Relaxed surfaces of FeMoF6 (Imma)

Miller indices refer to the conventional cell with roughly a = 7.7 Å, b = 7.4 Å, c = 10.7 Å. A slab's termination, or an adsorbate's site, needn't be the most stable one. Unless it was free, the lattice is the bulk crystal's, which may come from another functional.

A (001) slab (24 F, 4 Fe and 4 Mo atoms, net moment 8 μB), relaxed in r2SCAN+U with the first 11 atoms held:
32
Lattice="7.4312 0 0 0 7.6932 0 0 0 24.5196" pbc="T T F"
F 5.573 3.847 10.744
Fe 0 3.847 11.317
Fe 3.716 3.847 11.317
F 1.858 3.847 11.889
F 4.138 2.484 12.63
F 7.009 2.484 12.63
F 4.138 5.21 12.63
F 7.009 5.21 12.63
F 5.573 0 13.239
Mo 5.573 1.923 13.987
Mo 5.573 5.77 13.987
F 0.433 1.502 7.479
F 3.283 1.502 7.479
F 0.433 6.191 7.479
F 3.283 6.191 7.479
F 1.858 3.847 7.881
Mo 1.858 1.914 8.561
Mo 1.858 5.779 8.561
F 1.858 0 9.32
F 0.53 2.482 10.026
F 3.186 2.482 10.026
F 0.53 5.212 10.026
F 3.186 5.212 10.026
F 5.573 3.847 14.729
F 4.133 1.509 15.392
F 7.013 1.509 15.392
F 4.133 6.184 15.392
F 7.013 6.184 15.392
Fe 3.774 0 16.596
Fe 7.373 0 16.596
F 1.858 0 16.999
F 5.573 0 17.403

A (011) slab (48 F, 8 Fe and 8 Mo atoms, net moment 16 μB), relaxed in r2SCAN+U:
64
Lattice="7.5578 0 0 -0.2733 13.2445 0 0 0 26.7799" pbc="T T F"
Fe 0.01 13.136 8.022
F 6.965 11.318 8.143
F 1.535 1.228 8.203
F 6.112 0.757 8.37
F 1.996 7.277 8.54
F 3.633 4.878 8.632
F 4.979 7.199 8.744
F 1.098 9.514 9.763
F 3.651 0.558 9.904
F 0.93 12.404 9.946
F 5.13 3.066 10.003
F 5.692 9.462 10.033
F 7.326 7.089 10.144
F 2.241 3.148 10.205
Mo 7.131 10.881 10.167
Mo 5.572 1.051 10.325
Fe 1.834 1.155 10.306
Mo 1.642 7.636 10.303
Mo 3.666 4.405 10.406
Fe 5.386 7.61 10.419
F 5.707 12.283 10.629
F 7.512 1.549 10.719
F 3.456 8.154 10.827
F 2.184 5.759 10.881
F 5 5.733 11.026
F 1.117 8.021 12.204
F 5.947 8.005 12.247
F 7.321 10.401 12.157
F 2.343 1.301 12.317
F 5.065 1.333 12.314
F 3.671 3.744 12.328
Fe 3.662 2.059 13.402
Fe 7.287 8.883 13.378
F 5.002 2.938 14.533
F 7.278 7.198 14.452
F 1.048 9.641 14.463
F 5.884 9.61 14.465
F 3.628 0.541 14.623
F 2.274 2.921 14.576
F 5.949 5.21 15.754
F 1.207 5.184 15.899
F 7.493 2.789 15.953
F 3.437 9.393 16.061
F 4.969 11.904 16.151
Fe 5.563 3.333 16.361
Mo 7.283 6.538 16.374
Mo 1.749 3.307 16.477
Fe 1.558 9.788 16.474
Mo 5.377 9.892 16.455
Mo 3.818 0.062 16.613
F 3.623 3.853 16.636
F 1.151 7.794 16.575
F 5.257 1.481 16.747
F 5.819 7.877 16.777
F 2.188 11.783 16.834
F 7.298 10.384 16.876
F 2.294 1.428 17.017
F 5.97 3.744 18.036
F 7.316 6.065 18.148
F 1.395 3.665 18.24
F 4.837 10.186 18.41
F 1.856 9.715 18.577
F 3.711 12.869 18.637
Fe 3.108 11.051 18.758

A (101) slab (24 F, 4 Fe and 4 Mo atoms, net moment 8 μB), relaxed in r2SCAN+U with the first 14 atoms held:
32
Lattice="7.4312 0 0 3.7156 6.5814 0 0 0 27.189" pbc="T T F"
F 5.573 4.858 11.286
Mo 5.573 3.127 12.409
F 5.573 1.396 13.532
F 4.138 3.901 13.657
F 7.009 3.901 13.657
F 9.289 3.705 15.196
F 7.853 6.032 15.192
F 10.725 6.032 15.192
Mo 5.573 0.879 15.53
Fe 3.716 4.17 15.53
Fe 7.431 4.17 15.53
F 4.138 2.307 15.868
F 7.009 2.307 15.868
F 5.573 4.634 15.865
F 5.573 5.805 7.49
F 5.573 1.623 8.755
F 1.858 2.278 8.909
F 4.134 3.994 9.023
F 7.013 3.994 9.023
Fe 3.744 2.011 9.322
Fe 7.403 2.011 9.322
Mo 5.573 5.333 9.285
F 0.41 0.056 9.651
F 3.306 0.056 9.651
F 4.129 2.317 11.242
F 7.018 2.317 11.242
F 3.219 4.454 17.412
F 7.928 4.454 17.412
F 5.573 0.337 17.562
Mo 9.289 5.277 18.708
F 3.251 5.711 19.868
F 7.895 5.711 19.868

A (110) slab (24 F, 4 Fe and 4 Mo atoms, net moment 8 μB), relaxed in r2SCAN+U with the first 12 atoms held:
32
Lattice="7.5578 0 0 0.0111 7.5578 0 0 0 25.4414" pbc="T T F"
F 0.26 2.115 10.741
Fe 2.089 2.086 11.384
Mo 5.868 2.086 11.384
F 3.918 2.056 12.028
F 1.647 3.501 12.635
F 1.58 0.769 12.721
F 6.318 3.593 12.721
F 6.406 0.706 12.806
F 0.3 5.99 13.414
Fe 0.262 0.262 14.057
Mo 0.268 4.041 14.057
F 0.235 2.091 14.7
F 4.58 4.565 7.232
F 2.724 7.099 7.241
F 3.913 2.042 8.114
Mo 3.777 0.063 8.715
Fe 3.999 3.885 8.76
F 3.721 5.688 9.44
F 2.566 3.344 9.977
F 5.432 3.507 9.953
F 5.344 0.598 10.067
F 2.549 0.604 10.21
F 6.463 7.451 15.338
F 6.391 4.402 15.447
F 1.613 7.258 15.398
F 1.689 4.634 15.475
F 3.977 6.046 16.497
Fe 5.878 5.978 16.509
Mo 1.986 6.006 16.972
F 7.564 5.963 17.474
F 2.238 7.475 18.063
F 2.324 4.624 18.152

A (211) slab (96 F, 16 Fe and 16 Mo atoms, net moment 32 μB), relaxed in r2SCAN+U:
128
Lattice="12.9447 0 0 4.2791 14.4973 0 0 0 27.5949" pbc="T T F"
F 14.55 8.039 7.499
F 12.52 0.614 7.65
F 15.26 10.56 7.621
F 13.298 3.346 7.771
F 4.867 2.287 7.921
F 7.688 13.323 7.964
F 7.019 4.584 8.058
F 9.087 7.209 8.079
F 8.672 10.431 8.209
Fe 3.787 0.754 8.348
F 2.009 1.356 8.73
Mo 9.3 12.331 8.749
Fe 6.534 2.808 8.782
F 9.815 14.303 8.84
Mo 12.976 1.91 8.883
Mo 15.091 9.176 8.871
F 6.893 7.846 8.969
F 11.026 2.454 9.141
F 3.901 8.673 9.135
Fe 8.624 8.748 9.236
F 8.29 2.124 9.312
Mo 7.869 6.025 9.282
F 13.171 9.718 9.276
F 11.088 11.62 9.407
F 10.484 9.067 9.539
F 9.257 4.565 9.643
F 14.674 7.688 10.305
F 12.734 0.535 10.38
F 15.435 10.506 10.445
Fe 9.651 2.866 10.472
F 13.443 3.072 10.492
F 5.812 2.545 10.621
F 8.741 7.323 10.597
F 7.882 9.872 10.623
Fe 11.779 10.124 10.551
F 8.611 12.539 10.617
F 6.579 5.214 10.681
F 10.106 1.225 11.387
F 11.009 3.79 11.534
F 13.044 5.644 11.621
F 12.228 8.524 11.562
F 13.033 11.197 11.568
F 15.166 12.961 11.595
F 8.309 3.235 11.828
F 10.36 10.588 11.826
Mo 11.729 0.234 12.177
Mo 6.35 3.786 12.157
Fe 12.823 3.817 12.204
Mo 13.867 7.461 12.162
Mo 8.414 11.106 12.16
Fe 14.887 11.119 12.173
F 4.391 4.351 12.411
F 6.459 11.654 12.432
F 14.657 9.27 12.736
F 12.573 1.994 12.817
F 1.714 3.81 12.82
F 2.564 6.409 12.837
F 3.784 11.095 12.837
F 4.677 13.692 12.893
F 6.114 2.32 13.595
F 8.188 9.64 13.559
F 8.952 12.409 13.648
F 6.871 5.079 13.677
Fe 3.096 4.805 13.776
Fe 5.15 12.046 13.819
F 12.238 4.441 13.947
F 14.319 11.772 13.918
F 10.797 0.033 14
F 13.003 7.211 14.036
F 3.569 3.159 14.702
F 4.338 0.36 14.778
F 4.462 5.755 14.758
F 5.681 10.441 14.758
F 6.531 13.041 14.775
F 6.533 7.581 14.859
F 1.787 5.197 15.163
F 3.854 12.5 15.183
Mo 5.182 2.12 15.417
Fe 6.303 5.732 15.422
Mo 12.776 5.744 15.435
Mo 7.323 9.39 15.433
Fe 8.367 13.034 15.391
Mo 14.84 13.065 15.437
F 10.83 6.262 15.769
F 12.881 13.616 15.767
F 6.024 3.889 15.999
F 8.157 5.654 16.027
F 8.962 8.327 16.033
F 8.146 11.207 15.974
F 10.181 13.061 16.06
F 6.805 1.128 16.208
F 14.611 11.637 16.914
F 12.579 4.312 16.978
Fe 9.412 6.727 17.044
F 13.308 6.979 16.972
F 12.449 9.528 16.998
F 15.378 14.306 16.973
F 5.755 6.345 17.149
F 7.747 13.778 17.102
Fe 11.539 13.984 17.123
F 4.177 1.818 17.215
F 6.516 9.163 17.29
F 11.933 12.286 17.952
F 10.706 7.783 18.056
F 10.102 5.231 18.188
F 8.621 0.229 18.283
F 8.02 7.133 18.319
Mo 13.321 10.826 18.313
Fe 12.566 8.103 18.359
F 4.345 8.178 18.46
F 10.165 14.397 18.453
F 14.298 9.005 18.626
Mo 3.935 0.443 18.712
Mo 6.099 7.675 18.724
F 11.375 2.548 18.755
Mo 11.891 4.519 18.846
Fe 14.656 14.043 18.813
F 1.957 0.997 18.865
Fe 13.124 1.6 19.247
F 12.518 6.42 19.386
F 12.103 9.641 19.516
F 14.171 12.267 19.537
F 13.503 3.528 19.631
F 12.045 0.067 19.674
F 7.892 13.505 19.824
F 4.391 1.739 19.945
F 5.93 6.291 19.974
F 6.641 8.812 20.096
